Computed properties of AgAuInBS4 (I-4)

This crystal was built from Ag2InBS4 (I-4; itself a constructed crystal) by replacing 50% of the Ag by Au in an ordered pattern.

How was it computed?
HSE06: hybrid DFT (our DFT code), gave the structure
r2SCAN: meta-GGA DFT (our DFT code), relaxed for itself
PET-MAD-S 1.6: machine-learned potential, relaxed for itself

Computing times, on virtual CPUs of a shared AMD EPYC server
Method | k-points | One run
HSE06 (our DFT code) | 9×9×9 | 49 s on 16 CPUs
HSE06 (VASP) | 3×3×3 | not given
r2SCAN (our DFT code) | 9×9×9 | 2.8 min on 1 CPU
rSCAN (VASP) | 9×9×9 | not given
TPSSh (VASP) | 5×5×5 | not given
PET-MAD-S 1.6 | n/a | under 1 s on 1 CPU
One run is the wall time to compute the 8-atom cell from scratch, at fixed geometry with those k-points, plus any analysis of its bands, orbitals and charges, which differs between methods. Semilocal runs correct the energies, forces and stresses of HSE06 (VASP) for a coarse k-mesh, and a single run's time leaves them out.

A machine-learned potential finds that this structure, once disturbed, distorts and gains at least 14 meV per atom. The formation energy's elemental references include the S8 molecule.

Where are the atoms?
The crystal is tetragonal (I-4). Its primitive cell in fractional coordinates:
a, b, c = 6.429, 6.429, 6.429 Å; α, β, γ = 127.96°, 127.96°, 76.7°
B 0.75 0.25 0.5
S 0.4431 0.9405 0.0973
S 0.0595 0.1568 0.5026
S 0.8432 0.3458 0.9027
S 0.6542 0.5569 0.4974
Au 0 0 0
Ag 0.25 0.75 0.5
In 0.5 0.5 0

What does the calculation predict?
Property | HSE06 | r2SCAN | PET-MAD-S 1.6
Band gap (eV) | 1.70 | 0.99 | n/a
Formation energy (eV/atom) | −0.357 | −0.383 | −0.400
Volume per atom (Å³) | 20.05 | 20.02 | 19.93
Harmonic-mean electron mass (m_e) | n/a | 0.151 | n/a

In HSE06 the gap is indirect. GAM in the program VASP disagrees on the formation energy, giving −0.174 eV/atom. Local-orbital PBEsol in the program GPAW disagrees on the band gap, giving 0.53 eV.

What is known of its stability?
At 0 K, PBEsol in our DFT code finds it unstable, with imaginary vibration at the zone centre (down to 28i cm⁻¹).